Relaxed structures from a DFT study of Co on La's site in La2O3 (P-3m1)

They can include metastable forms and reference structures, such as a clean host or a free molecule. Learned potentials proposed many of the starting structures, and made any amorphous part.

A periodic cell (CoLa47O72, charge -1, net moment 3 μB), relaxed in r2SCAN:
120
Lattice="0 13.632 0 11.8057 -6.816 0 0 -6.816 -12.2535" pbc="T T T"
Co 1.968 -5.675 -11.488
O 5.922 -7.962 -11.393
O 0.26 -4.686 -11.389
O 3.676 -4.686 -11.389
O 1.968 -1.106 -11.412
O 9.819 -1.146 -11.393
O -0.001 2.315 -11.354
O 3.936 2.315 -11.354
O 1.968 5.984 -11.392
O 9.87 -7.969 -11.34
O 7.837 -4.567 -11.334
O 5.87 -1.153 -11.34
O 7.904 2.249 -11.334
La 7.881 -9.097 -10.703
La 5.796 -5.698 -10.705
La 9.845 -5.676 -10.696
La 0.074 -2.342 -10.712
La 3.861 -2.342 -10.712
La 7.86 -2.281 -10.703
La 5.895 1.14 -10.696
La 9.945 1.118 -10.705
La 1.968 1.156 -10.706
La 0.035 4.64 -10.712
La 3.9 4.64 -10.712
O 9.955 -10.286 -9.257
O 5.786 -3.47 -9.257
O 1.968 3.534 -9.27
O 7.879 -6.837 -9.172
O 9.834 -3.414 -9.189
O 0.025 0.034 -9.188
O 3.91 0.034 -9.188
O 7.861 -0.021 -9.172
O 5.907 3.402 -9.189
O 4.189 -6.964 -9.085
O 1.968 -3.076 -9.098
O 11.552 -0.148 -9.085
La 1.968 5.727 -7.761
La 9.846 -7.954 -7.702
La 7.866 -4.576 -7.694
La 3.924 -4.541 -7.743
La 11.794 -4.524 -7.685
La 1.968 -1.115 -7.678
La 5.895 -1.138 -7.702
La 9.838 -1.138 -7.687
La 7.875 2.24 -7.694
La 3.947 2.292 -7.685
La 5.903 5.678 -7.687
La 0.012 9.091 -7.743
O 1.968 7.984 -7.085
O 11.784 -9.085 -7.003
O 5.901 -5.653 -7.002
O 9.846 -5.683 -7.029
O 3.957 -2.269 -7.003
O 7.83 -2.32 -7.048
O 5.895 1.133 -7.029
O 1.968 1.213 -7.007
O 9.84 1.163 -7.002
O 0.031 4.532 -7.005
O 3.905 4.532 -7.005
O 7.911 4.496 -7.048
O 9.803 -7.961 -5.264
O 3.931 -4.545 -5.252
O 5.938 -1.145 -5.264
O 1.968 5.746 -5.292
O 0.005 9.087 -5.252
O 7.871 -4.561 -5.228
O 11.8 -4.544 -5.198
O 1.968 -1.103 -5.186
O 9.826 -1.134 -5.215
O 3.941 2.272 -5.198
O 7.87 2.255 -5.228
O 5.914 5.682 -5.215
La 11.784 -9.077 -4.593
La 5.891 -5.673 -4.583
La 9.837 -5.706 -4.576
La 3.957 -2.261 -4.593
La 7.877 -2.295 -4.588
La 5.904 1.11 -4.576
La 9.85 1.143 -4.583
La 1.968 1.163 -4.561
La 7.864 4.521 -4.588
La 0.034 4.571 -4.598
La 3.901 4.571 -4.598
La 1.968 7.984 -4.599
O 1.968 3.56 -3.158
O 11.673 -6.876 -3.121
O 5.901 -3.401 -3.057
O 4.068 -0.06 -3.121
O 9.84 3.415 -3.057
O 0.012 6.822 -3.05
O 3.924 6.822 -3.05
O 1.968 10.226 -3.06
O 9.821 -3.417 -3.036
O 7.852 -0.006 -3.022
O 5.92 3.399 -3.036
O 7.889 6.81 -3.022
La 11.777 -4.527 -1.621
La 1.968 -1.152 -1.628
La 5.914 -1.137 -1.569
La 3.964 2.289 -1.621
La 1.968 5.703 -1.577
La 9.827 5.679 -1.569
La 7.884 -4.557 -1.535
La 9.844 -1.141 -1.543
La 7.857 2.259 -1.535
La 11.804 2.289 -1.543
La 5.897 5.675 -1.543
La 3.937 9.105 -1.543
O 1.968 1.148 -1.359
O 9.872 -5.665 -0.877
O 7.888 -2.287 -0.881
O 3.905 -2.247 -0.893
O 9.84 1.136 -0.882
O 5.869 1.151 -0.877
O 0.004 4.516 -0.897
O 3.931 4.516 -0.897
O 7.853 4.529 -0.881
O 1.968 7.983 -0.894
O 5.901 7.952 -0.882
O 0.03 11.385 -0.893

A periodic cell (CoLa47O72, charge -2, net moment 2 μB), relaxed in r2SCAN:
120
Lattice="0 13.632 0 11.8057 -6.816 0 0 -6.816 -12.2535" pbc="T T T"
O 11.728 -11.303 -11.47
O 5.978 -7.993 -11.363
O 9.871 -7.954 -11.35
O 3.837 -4.62 -11.355
O 7.886 -4.553 -11.35
O 9.824 -1.163 -11.384
O 1.985 -1.098 -11.407
O 0.008 2.314 -11.373
O 3.95 2.266 -11.371
O 1.992 5.814 -11.361
O 5.877 -1.161 -11.348
O 7.894 2.237 -11.345
Co 2.893 -6.207 -10.977
La 7.92 -9.123 -10.703
La 5.908 -5.719 -10.697
La 9.875 -5.669 -10.697
La 0.068 -2.318 -10.731
La 3.873 -2.318 -10.702
La 7.865 -2.282 -10.699
La 5.902 1.117 -10.696
La 9.93 1.117 -10.725
La 1.968 1.157 -10.701
La 0.028 4.612 -10.703
La 3.971 4.552 -10.702
O 9.878 -10.239 -9.185
O 4.089 -6.909 -9.199
O 7.884 -6.814 -9.181
O 5.861 -3.433 -9.212
O 9.84 -3.422 -9.192
O 3.92 0.032 -9.184
O 7.827 -0.033 -9.157
O 0.017 0.078 -9.191
O 5.895 3.382 -9.208
O 1.967 3.451 -9.245
O 1.979 -3.074 -9.078
O 11.567 -0.15 -9.066
La 3.912 -4.505 -7.756
La 1.937 5.74 -7.784
La 0.008 9.112 -7.762
La 9.828 -7.961 -7.707
La 7.871 -4.567 -7.688
La 1.972 -1.105 -7.66
La 5.917 -1.14 -7.692
La 9.848 -1.134 -7.681
La 7.869 2.247 -7.692
La 0.001 2.276 -7.664
La 3.924 2.273 -7.665
La 5.882 5.678 -7.706
O 3.897 4.542 -7.052
O 7.852 4.515 -7.063
O 1.967 8.003 -7.105
O 11.787 -9.062 -7.013
O 5.881 -5.668 -7.044
O 9.846 -5.686 -7.016
O 3.959 -2.255 -6.996
O 7.86 -2.319 -7.029
O 5.889 1.136 -7.014
O 1.964 1.199 -6.996
O 9.838 1.167 -7.012
O 0.029 4.526 -7.005
O 9.771 -7.983 -5.301
O 3.933 -4.536 -5.265
O 5.961 -1.152 -5.27
O 5.892 5.682 -5.259
O 1.965 5.774 -5.346
O 0.007 9.103 -5.282
O 7.858 -4.568 -5.233
O 1.98 -1.089 -5.159
O 9.836 -1.124 -5.213
O 0 2.268 -5.164
O 3.924 2.265 -5.178
O 7.872 2.265 -5.229
La 11.78 -9.053 -4.588
La 5.883 -5.683 -4.601
La 9.837 -5.726 -4.566
La 3.969 -2.251 -4.575
La 7.892 -2.298 -4.583
La 5.902 1.106 -4.563
La 9.862 1.154 -4.593
La 7.838 4.535 -4.6
La 0.052 4.579 -4.587
La 3.876 4.571 -4.607
La 1.959 7.995 -4.624
La 1.953 1.167 -4.466
O 11.557 -6.966 -3.183
O 1.984 3.712 -3.216
O 5.912 -3.421 -3.063
O 4.183 -0.123 -3.109
O 9.849 3.409 -3.06
O 3.932 6.82 -3.071
O 7.842 6.773 -3.073
O 0.03 6.873 -3.098
O 9.812 -3.416 -3.031
O 7.876 -0.007 -3.027
O 5.909 3.393 -3.03
O 1.98 10.24 -3.048
O 1.936 1.17 -1.821
La 7.871 -4.565 -1.553
La 5.928 -1.143 -1.552
La 9.842 -1.128 -1.559
La 7.881 2.261 -1.553
La 1.988 5.715 -1.59
La 5.895 5.653 -1.552
La 9.83 5.652 -1.579
La 0.019 9.116 -1.559
La 3.945 9.089 -1.561
La 11.74 -4.504 -1.546
La 2.005 -1.135 -1.55
La 3.969 2.253 -1.544
O 9.818 -5.719 -0.927
O 3.948 -2.288 -0.884
O 7.912 -2.304 -0.887
O 5.928 1.138 -0.87
O 9.862 1.141 -0.896
O 3.929 4.505 -0.888
O 7.846 4.522 -0.887
O 0.021 4.59 -0.947
O 5.905 7.931 -0.894
O 1.973 7.993 -0.901
O 0.041 11.393 -0.887
